Relaxed structures from a DFT study of a Si dangling bond (backed by two Si and one O) near the interface of HfO2/SiO2 on Si(001)

They can include metastable forms and reference structures, such as a clean host or a free molecule. Learned potentials proposed many of the starting structures, and made any amorphous part.

A periodic cell (H7Hf66O260Si244, net moment 1 μB), relaxed in HSE06:
577
Lattice="10.8885 10.8885 0 -10.8885 10.8885 0 1.0762 -0.3654 37.9438" pbc="T T T"
O -2.564 8.107 0.211
O -8.031 13.61 0.157
O 2.857 13.61 0.158
O -2.564 18.996 0.212
Si -1.422 9.261 0.264
Si -6.854 14.733 0.29
Si 4.035 14.733 0.29
Si -1.422 20.149 0.265
Si 1.599 1.724 0.422
Si 2.009 7.049 0.372
Si -6.781 9.386 0.429
Si 4.108 9.386 0.429
Si 1.598 12.612 0.422
Si 2.009 17.937 0.373
Si -3.683 6.969 0.498
Si -3.683 17.857 0.498
Si -1.709 3.569 0.621
Si -3.38 12.679 0.58
Si 7.509 12.679 0.58
Si -1.709 14.457 0.622
Si 0.247 8.143 1.546
Si 0.247 19.031 1.547
Si -8.058 10.939 1.624
Si 2.831 10.938 1.624
Si 3.028 5.456 1.716
Si -5.251 8.189 1.748
Si 5.637 8.189 1.748
Si -2.404 10.898 1.715
Si 8.485 10.899 1.715
Si -5.215 13.664 1.662
Si 5.674 13.664 1.663
Si 3.028 16.345 1.717
Si -2.577 5.381 1.802
Si -2.578 16.27 1.803
Si 0.104 2.758 1.856
Si 0.104 13.646 1.857
Si -1.1 6.79 2.994
Si -9.36 9.53 2.998
Si 1.529 9.529 2.997
Si -3.853 9.567 3.046
Si 7.035 9.567 3.046
Si -6.617 12.263 2.98
Si 4.272 12.263 2.98
Si -1.1 17.679 2.995
Si 1.561 4.155 3.066
Si -6.546 6.797 3.124
Si 4.342 6.796 3.124
Si 1.561 15.043 3.067
Si -1.104 1.288 3.19
Si -3.964 4.104 3.158
Si -1.104 12.176 3.191
Si -3.965 14.993 3.158
Si -2.539 2.704 4.433
Si 0.214 5.485 4.437
Si -7.976 8.187 4.382
Si -2.482 8.161 4.367
Si 2.912 8.186 4.382
Si -5.258 10.912 4.381
Si 5.631 10.912 4.382
Si -7.96 13.625 4.375
Si -2.541 13.592 4.433
Si 2.929 13.625 4.376
Si 0.212 16.373 4.438
Si -2.483 19.049 4.368
Si -5.246 5.464 4.533
Si -10.632 10.832 4.493
Si 0.257 10.831 4.492
Si -5.247 16.352 4.533
Si -1.156 4.088 5.767
Si 4.25 4.079 5.799
Si -3.831 6.832 5.798
Si 1.567 6.842 5.775
Si -6.604 9.541 5.756
Si -1.153 9.493 5.791
Si 4.284 9.54 5.755
Si -3.908 12.249 5.776
Si 6.982 12.249 5.775
Si -9.283 12.258 5.782
Si 1.605 12.256 5.782
Si -1.159 14.976 5.767
Si 4.252 14.967 5.798
Si -3.832 17.721 5.798
Si 1.567 17.732 5.774
Si -1.153 20.383 5.79
Si 0.212 2.726 7.126
Si 2.908 5.47 7.13
Si -5.228 8.189 7.13
Si 5.659 8.188 7.131
Si -2.527 10.882 7.107
Si 8.363 10.884 7.107
Si -5.254 13.615 7.134
Si 0.21 13.612 7.124
Si 5.638 13.616 7.134
Si 2.908 16.358 7.127
Si -2.496 5.446 7.158
Si 0.206 8.155 7.16
Si -7.937 10.905 7.154
Si 2.95 10.902 7.153
Si -2.499 16.333 7.157
Si 0.206 19.045 7.159
Si -1.174 1.362 8.468
Si -3.888 4.08 8.491
Si 1.558 4.114 8.484
Si -6.596 6.808 8.479
Si -1.146 6.804 8.531
Si 4.292 6.808 8.484
Si -9.319 9.53 8.491
Si -3.863 9.544 8.494
Si 1.569 9.526 8.492
Si 7.025 9.545 8.492
Si -1.175 12.247 8.467
Si -6.578 12.266 8.518
Si 4.312 12.265 8.514
Si -3.894 14.969 8.492
Si 1.556 15.001 8.478
Si -1.147 17.692 8.526
Si 2.949 2.783 9.832
Si -5.243 5.445 9.85
Si -7.938 8.179 9.846
Si 0.165 10.864 9.82
Si 11.055 10.871 9.821
Si -2.543 13.594 9.845
Si 2.947 13.671 9.823
Si 0.209 5.441 9.881
Si 5.642 5.443 9.856
Si -2.525 8.174 9.871
Si 2.95 8.178 9.852
Si 8.364 8.173 9.865
Si -5.196 10.911 9.86
Si 5.693 10.911 9.858
Si 8.351 13.597 9.85
Si 0.208 16.328 9.875
Si 1.557 1.383 11.07
Si 1.558 12.266 11.06
Si -1.202 4.086 11.196
Si -3.905 6.814 11.211
Si 1.583 6.819 11.213
Si 6.984 6.815 11.208
Si -6.535 9.531 11.184
Si 4.355 9.533 11.187
Si 9.704 9.534 11.248
Si -1.206 14.972 11.184
Si 1.583 17.709 11.205
Si 4.307 4.105 11.268
Si -1.186 9.534 11.258
Si -3.864 12.246 11.277
Si 7.025 12.246 11.274
Si 4.308 14.994 11.253
Si 0.175 2.663 12.44
Si -7.924 10.97 12.386
Si 2.965 10.973 12.388
Si 0.172 13.541 12.419
Si -2.553 5.463 12.569
Si 2.959 5.52 12.607
Si -5.21 8.181 12.621
Si 0.22 8.172 12.572
Si 5.681 8.181 12.621
Si -5.215 13.618 12.647
Si 5.665 13.618 12.636
Si -2.554 16.351 12.56
Si 2.962 16.406 12.592
Si 0.217 19.061 12.564
Si -2.561 10.849 12.687
Si 8.329 10.842 12.678
Si 1.531 4.056 13.729
Si -9.224 9.604 13.73
Si 1.668 9.606 13.731
Si 1.528 14.933 13.691
Si -1.16 6.824 13.928
Si -6.612 12.197 13.91
Si -1.104 12.211 13.912
Si 4.274 12.204 13.912
Si 9.781 12.2 13.908
Si -1.161 17.705 13.914
Si -6.64 6.924 14.035
Si 4.252 6.927 14.039
Si -3.88 15.012 14.011
Si 6.993 15.009 14.003
Si -3.889 9.48 14.139
Si 7.004 9.479 14.137
Si 0.041 16.068 15.049
Si 0.56 0.185 15.149
Si 2.627 2.511 15.056
Si 0.012 5.174 15.076
Si 0.562 11.077 15.147
Si 2.619 13.411 15.051
Si -2.203 2.938 15.154
Si -7.613 8.778 15.204
Si 3.281 8.784 15.204
Si -5.795 10.402 15.217
Si 5.099 10.407 15.213
Si -2.166 13.857 15.169
Si -5.039 5.771 15.3
Si 5.854 5.771 15.302
Si -2.652 7.849 15.455
Si 8.242 7.846 15.452
O 1.558 1.397 15.588
O -1.095 4.065 15.618
O 1.56 12.289 15.585
O -1.052 14.973 15.647
O -3.826 6.763 15.752
O 7.064 6.766 15.754
H 0.825 16.691 16.137
O 3.073 3.308 16.398
O 3.042 14.223 16.393
O 0.323 10.259 16.549
O -2.72 13.088 16.5
O 8.144 13.065 16.494
H -5.517 10.832 16.617
H 5.379 10.836 16.613
O 0.319 21.141 16.55
O 5.122 5.409 16.71
O 2.504 8.671 16.675
O 5.119 16.298 16.709
O 2.496 19.549 16.674
O -1.978 8.104 16.94
O -1.975 18.991 16.938
Si 1.298 9.379 17.52
Si 1.292 20.259 17.522
Si 2.591 3.39 17.937
O -0.808 5.934 17.935
Si 2.58 14.286 17.94
O -4.418 14.441 17.889
O 6.462 14.434 17.884
O 1.071 3.997 18.039
Si -3.031 13.616 17.996
Si 7.854 13.615 17.986
O -0.851 16.821 17.984
Si 5.312 4.653 18.114
O 1.063 14.889 18.068
Si 5.309 15.54 18.111
Si -1.081 7.517 18.168
O 0.347 8.268 18.205
Si -1.096 18.409 18.183
O 0.341 19.148 18.209
O -1.672 3.505 18.44
O -1.671 14.383 18.476
O 3.823 4.22 18.616
Si -0.384 4.51 18.607
O -8.228 12.805 18.567
O 2.661 12.807 18.559
O 3.819 15.111 18.614
Si -0.393 15.4 18.634
O -8.917 10.273 18.68
O 1.973 10.279 18.682
O -3.429 12.404 18.961
O 7.473 12.412 18.968
O -4.946 5.568 19.287
O 5.94 5.573 19.289
Si -8.828 11.66 19.515
Si 2.063 11.666 19.514
O -1.85 7.734 19.61
O -1.867 18.654 19.617
O 0.554 1.27 19.882
O 0.559 12.167 19.886
O -4.226 10.09 19.97
O 6.659 10.096 19.971
O -0.19 4.742 20.182
Si -3.36 11.449 20.247
O -0.183 15.635 20.207
Si 7.529 11.452 20.251
O -1.767 11.16 20.44
O 9.12 11.153 20.45
Si -4.513 5.196 20.803
Si -4.514 16.089 20.805
O -7.965 11.494 20.862
O 2.929 11.5 20.861
Si -0.504 1.04 21.053
O -3.071 4.547 21.088
Si -0.504 11.933 21.051
O -3.074 15.436 21.09
Si -1.683 7.991 21.206
Si -1.693 18.889 21.215
Hf -4.893 8.81 21.293
Hf 5.993 8.814 21.293
O -5.618 15.066 21.439
O 5.27 15.062 21.438
O -4.522 6.669 21.499
O 6.367 6.674 21.501
O -0.529 8.956 21.599
O -3.82 12.11 21.636
O 7.066 12.114 21.639
O -0.533 19.845 21.612
O 3.244 5.78 21.671
O 3.246 16.669 21.671
Hf -1.173 4.479 21.809
Hf -1.18 15.368 21.822
O -0.858 2.427 21.89
O -6.738 8.248 21.879
O 4.149 8.249 21.882
O -0.859 13.317 21.893
O -3.033 8.561 22.017
O 7.848 8.572 22.03
O -1.567 6.584 22.062
O -1.578 17.477 22.062
O 2.845 3.17 22.175
Si 3.88 4.39 22.198
O 1.555 7.723 22.15
O 2.844 14.059 22.176
Si 3.881 15.278 22.198
O 1.556 18.613 22.151
O 0.151 0.293 22.334
O 0.145 11.181 22.333
Si 3.014 7.209 22.373
Si 3.016 18.098 22.372
O -5.47 10.27 22.576
O 5.412 10.275 22.577
Hf -7.759 11.945 22.774
Hf 3.131 11.945 22.775
O 0.384 4.818 23.141
Hf 0.693 9.253 23.124
O 0.383 15.71 23.148
Hf 0.696 20.141 23.129
Hf -3.313 6.646 23.315
O -8.295 9.979 23.281
O 2.589 9.98 23.279
Hf -3.316 17.539 23.321
Hf -4.314 11.754 23.525
Hf 6.574 11.753 23.526
O -6.003 12.84 23.572
O 4.886 12.843 23.574
O 1.579 1.838 23.72
O 1.578 12.726 23.719
O -4.422 5.026 23.827
O -4.424 15.916 23.828
Hf -0.457 1.562 23.948
O 3.835 4.621 23.852
O -2.038 4.88 23.938
Hf -0.457 12.45 23.948
O 3.835 15.51 23.852
O -2.04 15.772 23.944
O 3.345 7.231 24.045
O -5.009 7.624 24.04
O 5.876 7.625 24.046
O -2.488 12.891 24.003
O 8.402 12.889 24.003
O 3.348 18.12 24.044
Hf -6.446 9.211 24.125
Hf 4.439 9.212 24.125
Hf 1.838 3.848 24.176
Hf 1.838 14.737 24.176
Hf -0.47 6.049 24.722
O 0.567 7.847 24.657
O -0.253 10.631 24.733
O 10.637 10.632 24.734
Hf -0.469 16.939 24.728
O 0.569 18.735 24.66
O -2.169 7.453 24.776
O -2.168 18.344 24.781
O -4.674 10.172 24.895
O 6.214 10.172 24.895
Hf 5.037 5.937 24.993
Hf -3.395 14.515 25.017
Hf 7.496 14.514 25.015
Hf 5.04 16.826 24.991
O -7.181 11.238 25.069
O 3.707 11.237 25.067
O 0.111 3.082 25.259
O 0.111 13.969 25.259
O 1.369 5.502 25.45
O -4.319 12.584 25.527
O 6.57 12.583 25.527
O 1.37 16.39 25.454
Hf -6.357 13.093 25.707
Hf 4.532 13.095 25.707
O 2.708 3.024 25.891
O 2.708 13.912 25.891
O -5.309 14.914 25.934
O 5.581 14.914 25.932
Hf 2.149 7.333 26.008
O -7.183 8.791 26.024
O 3.703 8.791 26.024
Hf 2.153 18.221 26.01
O -4.196 6.286 26.331
O 6.692 6.286 26.333
O 3.747 6.043 26.509
O -2.283 9.781 26.518
O 8.606 9.782 26.52
O 3.75 16.931 26.508
O -1.106 6.013 26.6
O -1.107 16.901 26.605
Hf -2.59 7.594 26.778
Hf 8.297 7.595 26.782
Hf -0.364 10.444 26.788
Hf 10.525 10.444 26.789
Hf -4.065 10.659 26.755
Hf 6.824 10.659 26.755
O 1.455 0.789 26.86
O -2.907 3.769 26.911
O 1.277 9.136 26.871
Hf -7.871 10.486 26.912
Hf 3.017 10.486 26.911
O 1.454 11.677 26.859
O -2.908 14.658 26.912
O 1.278 20.025 26.872
O -0.961 1.472 27.046
O -0.962 12.36 27.045
Hf 0.933 2.726 27.16
Hf 0.933 13.614 27.16
O -6.2 11.803 27.348
O 4.688 11.802 27.348
O -4.386 8.84 27.564
O 6.503 8.84 27.564
Hf -4.382 4.933 27.898
Hf -4.382 15.822 27.9
O -0.917 7.947 28.017
O -0.917 18.835 28.02
O 1.934 6.914 28.064
O 1.938 17.803 28.065
O -0.506 3.929 28.201
O -3.632 12.043 28.183
O 7.256 12.043 28.183
O -0.507 14.817 28.203
O 2.237 3.799 28.32
O 2.238 14.687 28.32
Hf -2.02 13.401 28.382
Hf 8.869 13.401 28.381
Hf 3.373 5.483 28.493
O -2.865 6.187 28.544
O -5.984 14.584 28.473
O 4.905 14.583 28.47
Hf 3.375 16.371 28.493
O -2.867 17.076 28.547
Hf -0.934 5.873 28.743
Hf -0.935 16.761 28.746
O -5.675 6.413 28.847
O 5.212 6.414 28.847
O -8.118 9.73 28.874
O 2.77 9.729 28.873
O -0.27 10.341 28.868
O 10.62 10.341 28.868
Hf 0.828 8.524 28.974
Hf 0.829 19.412 28.975
Hf -5.298 12.783 29.204
Hf 5.591 12.782 29.204
O 0.918 1.882 29.362
Hf -5.122 8.35 29.393
Hf 5.765 8.351 29.393
O 0.918 12.77 29.361
O -3.594 14.368 29.412
O 7.295 14.368 29.411
O -5.489 10.501 29.651
O 5.399 10.501 29.651
O -7.163 12.411 29.901
O 3.725 12.411 29.9
O 0.172 6.95 30.109
O 0.174 17.837 30.11
Hf 2.352 2.986 30.204
Hf 2.352 13.874 30.204
O -1.625 12.77 30.268
O 9.263 12.769 30.268
O 2.889 5.12 30.376
O -3.514 8.23 30.38
O 7.374 8.231 30.38
O 2.891 16.007 30.376
Hf -7.284 10.381 30.526
Hf 3.603 10.381 30.525
Hf 0 11.386 30.582
Hf 10.889 11.386 30.583
O -1.346 4.654 30.765
O -1.347 15.543 30.765
O -6.474 8.499 30.9
O 4.413 8.499 30.9
O 0.904 9.37 30.881
O 0.903 20.258 30.882
O -5.035 13.389 31.247
O 5.854 13.39 31.247
Hf -2.962 14.14 31.401
Hf 7.926 14.14 31.401
O 1.94 0.858 31.607
O 1.94 11.747 31.607
O 1.066 3.697 31.669
O 1.066 14.586 31.669
Si -3.173 8.419 31.945
Si 7.715 8.42 31.945
Si -0.303 4.504 31.977
Si -0.303 15.392 31.978
O 3.514 3.401 32.06
O -3.815 4.93 32.096
Hf 0.274 7.874 32.14
O 3.514 14.289 32.061
O -3.815 15.818 32.096
Hf 0.274 18.763 32.14
O -1.714 7.857 32.195
O -1.714 18.746 32.194
O 2.403 7.225 32.26
O -3.419 9.963 32.33
O 7.469 9.963 32.33
O -1.008 10.995 32.278
O 9.881 10.995 32.278
O 2.403 18.113 32.26
Hf 2.52 5.199 32.461
Si -6.061 13.494 32.515
Si 4.828 13.493 32.515
Hf 2.52 16.087 32.461
O 0.358 5.824 32.615
O -3.067 12.607 32.637
O 7.821 12.607 32.636
O 0.358 16.712 32.616
O -7.68 9.85 32.701
O 3.208 9.85 32.701
O -4.375 7.599 32.763
O 6.514 7.599 32.763
Si -2.473 11.147 32.931
Si 8.415 11.148 32.931
O -6.645 12.017 32.879
O 4.244 12.016 32.879
O 4.736 5.966 32.953
Hf -6.828 7.966 32.963
Hf 4.06 7.966 32.963
Si -8.152 11.371 32.995
Si 2.737 11.371 32.995
O 4.737 16.854 32.952
O -1.103 3.6 33.095
Si -4.504 5.951 33.103
Si 6.384 5.951 33.103
O -1.103 14.488 33.095
O 0.294 8.716 33.935
O -5.462 14.197 33.856
O 5.427 14.197 33.856
O 0.294 19.605 33.935
O 1.918 0.788 34.315
O 1.918 11.676 34.315
O 2.445 5.221 34.421
O 2.445 16.11 34.421
O -3.699 5.849 34.517
O -3.699 16.737 34.517
O -2.619 10.966 34.554
O 8.27 10.966 34.554
Si -0.896 3.441 34.752
O 3.421 7.635 34.819
Si -0.896 14.33 34.753
O 3.422 18.523 34.819
O 0.626 2.885 35.103
O 0.626 13.774 35.103
O 3.487 2.524 35.343
O -1.258 4.91 35.306
O -1.626 7.46 35.256
O -2.087 13.396 35.272
O 3.488 13.413 35.344
O 8.801 13.396 35.272
O -1.258 15.798 35.307
O -1.626 18.348 35.256
Si 2.45 6.471 35.441
Si -0.134 8.138 35.368
Si -5.778 13.675 35.383
Si 5.111 13.676 35.383
Si 2.45 17.359 35.441
Si -0.134 19.026 35.369
Si 1.957 1.948 35.457
Si -2.405 6.061 35.487
O -4.682 12.46 35.521
O 6.206 12.46 35.521
Si 1.957 12.837 35.457
Si -2.405 16.95 35.487
Si -3.071 12.136 35.569
Si 7.818 12.136 35.569
O 0.944 6.993 35.731
O 0.944 17.881 35.73
O -0.086 9.214 36.614
O -5.455 14.675 36.631
O 5.434 14.675 36.632
O -0.086 20.102 36.615
O 1.873 1.249 36.915
O 2.873 5.906 36.905
O 1.873 12.137 36.915
O 2.873 16.795 36.906
O -3.03 6.001 36.983
O -3.03 16.89 36.983
O -2.74 11.681 37.072
O 8.149 11.682 37.072
H -0.156 3.627 37.234
H -5.059 9.594 37.163
H 5.83 9.594 37.163
H -0.156 14.516 37.235
O -6.79 7.892 37.902
O 4.099 7.892 37.901
